Relaxed structures: C2/c Nb2O5(001) on C2/c BiVO4(110)

1 cell of Nb2O5(001) on 1 of BiVO4(110), with [010] along [001]; the film is strained by +5.0% and −1.0% in the plane and −1.7% along its normal. The learned potential PET-MAD placed the film on the substrate, for up to three pairs of terminations. DFT then relaxed up to 6 Å on each side of the interface, with the rest of the substrate held and the rest of the film rigid, and the same atoms of each slab alone.

The interface (8 Bi, 14 Nb, 67 O and 8 V atoms), relaxed in r2SCAN+rVV10:
97
Lattice="5.1104 0 0 -2.5544 6.323 0 0 0 51.2" pbc="T T F"
O 2.999 3.998 6.865
Bi 1.324 2.122 7.098
O -0.644 6.286 7.278
O 4.568 1.022 7.741
V -1.162 4.812 7.941
O 0.271 3.776 8.236
O 2.407 2.218 8.95
V 3.817 1.169 9.24
O -1.978 5.037 9.479
O 0.594 6.094 10.008
O -0.105 1.76 10.275
Bi 1.328 3.891 10.335
Bi 1.304 0.146 11.585
O 2.586 2.226 11.7
O -0.561 4.168 11.929
O 1.994 5.145 12.361
V 3.836 2.811 12.718
O 0.003 1.681 13.009
O 2.558 0.281 13.605
V 1.281 5.473 13.896
O 3.123 3.14 14.253
O 0.568 4.116 14.685
O 2.558 6.018 14.928
Bi 1.28 1.78 15.06
Bi -1.275 4.433 16.234
O 2.557 0.195 16.365
O -0.563 2.097 16.609
O 1.992 3.074 17.041
V 3.834 0.74 17.398
O 2.557 5.932 17.689
O 0.002 4.533 18.285
V 1.279 3.402 18.576
O 3.121 1.069 18.933
O 0.596 2.029 19.314
O 2.552 3.955 19.623
Bi -1.308 6.001 19.691
Bi 3.783 2.323 20.95
O 0.04 4.357 21.002
O 4.503 0.01 21.143
O 2.003 1.198 21.878
V 1.278 4.987 22.006
O 2.554 3.825 22.484
O -0.211 2.339 23.055
V 1.133 1.323 23.36
O 0.441 5.42 23.373
O -2.096 6.164 23.717
Bi -1.284 4.206 24.278
O 1.816 1.758 24.946
O 1.937 4.571 25.391
O -0.505 5.722 26.276
Nb 1.149 1.134 26.755
O 0.375 2.97 26.896
Nb 1.053 4.735 26.909
O 4.658 0.309 27.408
O 2.694 4.16 28.03
O 2.257 1.344 28.16
O 0.208 5.164 28.902
Nb 3.708 0.631 29.478
O -0.74 2.425 29.538
Nb -1.394 4.211 29.506
O -2.361 6.018 30.135
O 2.114 3.535 30.643
O 2.663 0.658 30.944
O -0.515 4.515 31.492
O 0.433 1.759 32.139
Nb 1.096 3.554 32.113
Nb -1.459 6.29 32.164
O 2.041 5.325 32.784
O 2.69 2.847 33.267
O -0.439 6.278 33.644
O 0.208 3.806 34.127
Nb 3.711 2.84 34.745
O 4.372 1.044 34.772
Nb 1.158 5.576 34.798
O 2.765 4.609 35.418
O 2.114 2.137 35.898
O 0.132 5.568 36.275
O -0.515 3.088 36.758
O 0.433 0.332 37.405
Nb 1.096 2.128 37.379
Nb -1.459 4.864 37.43
O 2.041 3.899 38.05
O 2.69 1.421 38.532
O -0.451 4.836 38.922
O 0.201 2.372 39.4
Nb 3.697 1.468 40.003
Nb 1.151 4.169 40.096
O 1.789 5.95 40.105
O 2.731 3.176 40.69
O 2.071 0.614 41.059
O 0.182 4.095 41.635
O -0.52 1.632 42.027
Nb 1.137 0.867 42.541
Nb -1.322 3.447 42.913
O -1.734 5.387 43.135
O 2.239 2.178 43.322
O -0.42 3.177 44.327

The strained slab of C2/c Nb2O5(001) alone (14 Nb and 35 O atoms), relaxed in r2SCAN+rVV10:
49
Lattice="5.1104 0 0 -2.5544 6.323 0 0 0 33.6" pbc="T T F"
O 2.14 5.278 7.276
O -0.33 6.242 8.274
O 0.825 3.039 8.462
Nb 1.219 4.981 8.669
Nb 1.126 1.235 9.045
O 4.574 0.471 9.571
O 2.739 4.33 9.945
O 2.067 1.489 10.525
O 0.176 5.249 10.903
O -0.758 2.469 11.482
Nb -1.402 4.26 11.479
Nb 3.693 0.642 11.582
O -2.352 6.049 12.18
O 2.106 3.583 12.65
O 2.703 0.677 13.075
O -0.523 4.519 13.514
Nb 1.088 3.558 14.135
O 0.425 1.763 14.16
Nb -1.467 6.294 14.185
O 2.033 5.329 14.805
O 2.682 2.851 15.288
O -0.447 6.282 15.665
O 0.2 3.81 16.148
O 4.364 1.048 16.793
Nb 3.703 2.845 16.767
Nb 1.15 5.58 16.819
O 2.757 4.613 17.439
O 2.106 2.141 17.919
O 0.123 5.572 18.296
O -0.523 3.093 18.779
O 0.425 0.337 19.426
Nb 1.087 2.132 19.401
Nb -1.468 4.868 19.451
O 2.033 3.903 20.071
O 2.682 1.425 20.554
O -0.459 4.84 20.943
O 0.193 2.377 21.421
Nb 3.688 1.472 22.024
Nb 1.143 4.173 22.118
O 1.781 5.955 22.127
O 2.723 3.18 22.712
O 2.063 0.618 23.081
O 0.174 4.099 23.657
O -0.528 1.636 24.048
Nb 1.129 0.871 24.562
Nb -1.331 3.451 24.934
O -1.742 5.391 25.156
O 2.231 2.182 25.344
O -0.429 3.182 26.348
